Relaxed crystal structures

InB (Immm), relaxed in r2SCAN:
{"group": "Immm", "cell": {"a": 3.143, "b": 3.797, "c": 11.666}, "sites": [["In", "4i", 0, 0, 0.3474], ["B", "4e", 0.2542, 0, 0]]}

InB (R-3m), relaxed in r2SCAN:
{"group": "R-3m", "cell": {"a": 3.121, "c": 23.187}, "sites": [["In", "6c", 0, 0, 0.0918], ["B", "6c", 0, 0, 0.3335]]}

InB (P-3m1), relaxed in r2SCAN:
{"group": "P-3m1", "cell": {"a": 4.876, "c": 61.126}, "sites": [["B", "6i", 0.1187, -0.1187, -0.0222], ["B", "6i", 0.1967, -0.1967, 0.005], ["B", "6i", 0.785, 0.215, 0.046], ["B", "6i", 0.863, 0.137, 0.0734], ["B", "6i", 0.4705, 0.5295, 0.0633], ["B", "6i", 0.5491, 0.4509, 0.0906], ["In", "2d", "1/3", "2/3", 0.1147], ["In", "2c", 0, 0, 0.1361], ["In", "2d", "2/3", "1/3", 0.1587], ["In", "2d", "1/3", "2/3", 0.1803], ["In", "2c", 0, 0, 0.2007], ["In", "2d", "2/3", "1/3", 0.2245], ["In", "2d", "1/3", "2/3", 0.2463], ["In", "2c", 0, 0, 0.268], ["In", "2d", "2/3", "1/3", 0.2905], ["In", "2d", "1/3", "2/3", 0.3123], ["In", "2c", 0, 0, 0.3346], ["In", "2d", "2/3", "1/3", 0.3565], ["In", "2d", "1/3", "2/3", 0.3784], ["In", "2c", 0, 0, 0.4011], ["In", "2d", "2/3", "1/3", 0.4224], ["In", "2d", "1/3", "2/3", 0.4453], ["In", "2c", 0, 0, 0.4665], ["In", "2d", "2/3", "1/3", 0.489]]}

InB (P2/m), relaxed in r2SCAN:
{"group": "P2/m", "cell": {"a": 5.039, "b": 4.81, "c": 51.078, "beta": 89.91}, "sites": [["B", "2m", -0.3354, 0, 0.0014], ["B", "4o", 0.1667, 0.1793, 0.023], ["B", "2m", -0.136, 0, 0.0303], ["B", "4o", -0.1429, 0.2978, 0.0102], ["B", "2n", 0.1864, 0.5, 0.0704], ["B", "2n", 0.8575, 0.5, 0.0684], ["B", "4o", 0.6707, 0.3233, 0.0918], ["B", "4o", 0.3582, 0.3226, 0.0458], ["B", "2n", 0.3788, 0.5, 0.0989], ["B", "2n", 0.6618, 0.5, 0.0389], ["B", "4o", 0.3714, 0.1867, 0.0787], ["B", "4o", 0.6659, 0.2024, 0.0588], ["In", "2m", 0.8851, 0, 0.1181], ["In", "2n", 0.1697, 0.5, 0.1387], ["In", "2n", 0.7026, 0.5, 0.176], ["In", "2m", 0.2759, 0, 0.1748], ["In", "2m", 0.8043, 0, 0.217], ["In", "2n", 0.2495, 0.5, 0.22], ["In", "2n", 0.7609, 0.5, 0.2621], ["In", "2m", 0.311, 0, 0.2616], ["In", "2m", 0.789, 0, 0.3057], ["In", "2n", 0.251, 0.5, 0.305], ["In", "2n", 0.7541, 0.5, 0.3483], ["In", "2m", 0.2786, 0, 0.3484], ["In", "2m", 0.7763, 0, 0.392], ["In", "2n", 0.2579, 0.5, 0.3915], ["In", "2n", 0.7514, 0.5, 0.435], ["In", "2m", 0.2619, 0, 0.4352], ["In", "2m", 0.7509, 0, 0.4784], ["In", "2n", 0.247, 0.5, 0.4783]]}

InB (C2/m), relaxed in r2SCAN:
{"group": "C2/m", "cell": {"a": 8.829, "b": 4.833, "c": 59.63, "beta": 82.18}, "sites": [["B", "4i", 0.0872, 0, 0.0235], ["B", "8j", 0.1647, 0.179, -0.0006], ["B", "4i", -0.1166, 0, 0.025], ["B", "8j", -0.0117, 0.2968, 0.015], ["B", "4i", 0.3592, 0, 0.0916], ["B", "4i", 0.1937, 0, 0.0446], ["B", "8j", 0.4455, 0.1789, 0.0677], ["B", "8j", 0.1167, 0.1794, 0.0688], ["B", "4i", 0.1654, 0, 0.0932], ["B", "4i", 0.3977, 0, 0.0431], ["B", "8j", 0.2702, 0.3112, 0.083], ["B", "8j", 0.2931, 0.2956, 0.0529], ["In", "4i", 0.5367, 0, 0.1157], ["In", "4i", 0.1341, 0, 0.1366], ["In", "4i", 0.7812, 0, 0.1562], ["In", "4i", 0.4628, 0, 0.1827], ["In", "4i", 0.1337, 0, 0.2028], ["In", "4i", 0.7908, 0, 0.2253], ["In", "4i", 0.4431, 0, 0.247], ["In", "4i", 0.0953, 0, 0.2689], ["In", "4i", 0.752, 0, 0.2912], ["In", "4i", 0.4121, 0, 0.3134], ["In", "4i", 0.0719, 0, 0.3351], ["In", "4i", 0.729, 0, 0.3567], ["In", "4i", 0.384, 0, 0.379], ["In", "4i", 0.0395, 0, 0.4012], ["In", "4i", 0.6976, 0, 0.4229], ["In", "4i", 0.3571, 0, 0.4453], ["In", "4i", 0.0157, 0, 0.4667], ["In", "4i", 0.6722, 0, 0.4888]]}

InB (P-3m1), relaxed in r2SCAN:
{"group": "P-3m1", "cell": {"a": 4.795, "c": 68.534}, "sites": [["B", "6i", 0.1196, -0.1196, -0.0198], ["B", "6i", 0.198, -0.198, 0.0044], ["B", "6i", 0.7858, 0.2142, 0.0412], ["B", "6i", 0.8637, 0.1363, 0.0658], ["B", "6i", 0.4703, 0.5297, 0.0566], ["B", "6i", 0.5364, 0.4636, 0.0819], ["B", "2d", "1/3", "2/3", 0.091], ["In", "2d", "1/3", "2/3", 0.1248], ["In", "2d", "2/3", "1/3", 0.1434], ["In", "2c", 0, 0, 0.1613], ["In", "2d", "1/3", "2/3", 0.1823], ["In", "2d", "2/3", "1/3", 0.2033], ["In", "2c", 0, 0, 0.2243], ["In", "2d", "1/3", "2/3", 0.2446], ["In", "2d", "2/3", "1/3", 0.2645], ["In", "2c", 0, 0, 0.2851], ["In", "2d", "1/3", "2/3", 0.3055], ["In", "2d", "2/3", "1/3", 0.326], ["In", "2c", 0, 0, 0.3471], ["In", "2d", "1/3", "2/3", 0.3666], ["In", "2d", "2/3", "1/3", 0.3873], ["In", "2c", 0, 0, 0.4079], ["In", "2d", "1/3", "2/3", 0.4286], ["In", "2d", "2/3", "1/3", 0.4487], ["In", "2c", 0, 0, 0.4694], ["In", "2d", "1/3", "2/3", 0.4897]]}

InB (P-1), relaxed in r2SCAN:
{"group": "P-1", "cell": {"a": 5.037, "b": 5.042, "c": 59.673, "alpha": 81.23, "beta": 83.68, "gamma": 57.49}, "sites": [["B", "2i", 0.0977, 0.0721, 0.0236], ["B", "2i", -0.0142, 0.3439, -0.0006], ["B", "2i", 0.3433, -0.0138, -0.0006], ["B", "2i", -0.1056, -0.1323, 0.0251], ["B", "2i", -0.3014, 0.275, 0.015], ["B", "2i", 0.2914, -0.3176, 0.0151], ["B", "2i", 0.399, 0.3031, 0.0917], ["B", "2i", 0.2131, 0.1663, 0.0447], ["B", "2i", 0.2966, 0.5815, 0.0677], ["B", "2i", 0.6546, 0.225, 0.0678], ["B", "2i", -0.0321, 0.2526, 0.069], ["B", "2i", 0.3267, -0.1056, 0.0689], ["B", "2i", 0.2096, 0.1051, 0.0933], ["B", "2i", 0.4176, 0.3701, 0.0432], ["B", "2i", -0.0055, 0.5292, 0.0831], ["B", "2i", 0.62, -0.0928, 0.0832], ["B", "2i", 0.0216, 0.5545, 0.053], ["B", "2i", 0.6124, -0.0351, 0.053], ["In", "2i", 0.51, 0.5265, 0.1161], ["In", "2i", 0.1178, 0.1027, 0.137], ["In", "2i", 0.7885, -0.2661, 0.1538], ["In", "2i", 0.2787, 0.7136, 0.187], ["In", "2i", -0.0413, 0.3528, 0.2038], ["In", "2i", 0.6415, 0.9777, 0.2263], ["In", "2i", 0.3361, 0.5974, 0.2492], ["In", "2i", 0.0004, 0.2423, 0.2698], ["In", "2i", 0.6542, 0.8953, 0.292], ["In", "2i", 0.3165, 0.5433, 0.3142], ["In", "2i", -0.011, 0.1814, 0.3359], ["In", "2i", 0.6624, 0.8186, 0.3575], ["In", "2i", 0.3288, 0.4611, 0.3796], ["In", "2i", -0.0079, 0.1069, 0.4016], ["In", "2i", 0.6579, 0.7518, 0.4236], ["In", "2i", 0.3293, 0.3934, 0.4453], ["In", "2i", 0.0003, 0.0349, 0.467], ["In", "2i", 0.6671, 0.6776, 0.4891]]}

InB (P-1), relaxed in r2SCAN:
{"group": "P-1", "cell": {"a": 5.073, "b": 5.065, "c": 61.333, "alpha": 78.51, "beta": 82.71, "gamma": 57.36}, "sites": [["B", "2i", 0.1008, 0.0569, 0.0231], ["B", "2i", -0.0144, 0.3443, -0.0006], ["B", "2i", 0.343, -0.0131, -0.0006], ["B", "2i", -0.1014, -0.1481, 0.0246], ["B", "2i", -0.2985, 0.2648, 0.0148], ["B", "2i", 0.2927, -0.3268, 0.0148], ["B", "2i", 0.4113, 0.2445, 0.0898], ["B", "2i", 0.2198, 0.1377, 0.0437], ["B", "2i", 0.3062, 0.5384, 0.0663], ["B", "2i", 0.6641, 0.1821, 0.0664], ["B", "2i", -0.0223, 0.2086, 0.0677], ["B", "2i", 0.3367, -0.1498, 0.0675], ["B", "2i", 0.2236, 0.0464, 0.0914], ["B", "2i", 0.4233, 0.3423, 0.0423], ["B", "2i", 0.0063, 0.477, 0.0814], ["B", "2i", 0.6318, -0.1461, 0.0815], ["B", "2i", 0.0302, 0.5203, 0.0518], ["B", "2i", 0.6192, -0.0682, 0.0519], ["In", "2i", 0.5236, 0.4463, 0.1142], ["In", "2i", 0.1401, 0.0191, 0.1337], ["In", "2i", 0.8, 0.6441, 0.1497], ["In", "2i", 0.2047, 0.6858, 0.1831], ["In", "2i", 0.8734, 0.3183, 0.1984], ["In", "2i", 0.5315, -0.0423, 0.2154], ["In", "2i", -0.2687, 1.2461, 0.2487], ["In", "2i", 0.3932, 0.883, 0.2656], ["In", "2i", 0.0617, 0.5161, 0.2818], ["In", "2i", 1.0564, 0.2903, 0.3324], ["In", "2i", 0.3909, 0.6577, 0.316], ["In", "2i", -0.2798, 0.9264, 0.3488], ["In", "2i", 0.9338, 0.1825, 0.383], ["In", "2i", 0.5973, -0.1827, 0.3995], ["In", "2i", 1.2621, 0.4509, 0.4158], ["In", "2i", 0.5577, 0.6156, 0.4502], ["In", "2i", 0.2226, 0.2493, 0.4666], ["In", "2i", 0.8867, -0.1158, 0.4828]]}

InB (P21), relaxed in r2SCAN:
{"group": "P2_1", "cell": {"a": 4.868, "b": 8.912, "c": 19.549, "beta": 95.9}, "sites": [["In", "2a", 0.1714, 0, 0.3574], ["In", "2a", 0.1398, 0.8059, 0.2379], ["In", "2a", 0.1676, 0.1621, 0.1987], ["In", "2a", 0.1758, 0.4854, 0.3065], ["In", "2a", 0.2097, 0.7503, 0.9262], ["In", "2a", -0.0381, 0.2728, 0.9207], ["In", "2a", 0.3157, 1.0505, 0.0143], ["In", "2a", 0.3061, 0.4678, 0.1018], ["In", "2a", 0.3305, 0.1838, 0.694], ["In", "2a", 0.4057, 0.4171, 0.8463], ["In", "2a", 0.3393, 0.8661, 0.7671], ["In", "2a", 0.3289, 0.676, 0.6449], ["B", "2a", 0.0347, 0.8456, 0.455], ["B", "2a", 0.0669, 0.4995, 0.4894], ["B", "2a", 0.0725, 0.8252, 0.5453], ["B", "2a", 0.0766, 0.1715, 0.5107], ["B", "2a", 0.2168, 0.4142, 0.4206], ["B", "2a", 0.2233, 0.2206, 0.4336], ["B", "2a", 0.2765, 0.4509, 0.567], ["B", "2a", 0.283, 0.2568, 0.5799], ["B", "2a", 0.4232, 0.5, 0.4896], ["B", "2a", 0.4279, 0.8463, 0.4543], ["B", "2a", 0.4332, 0.172, 0.5109], ["B", "2a", 0.4653, 0.8258, 0.5446]]}
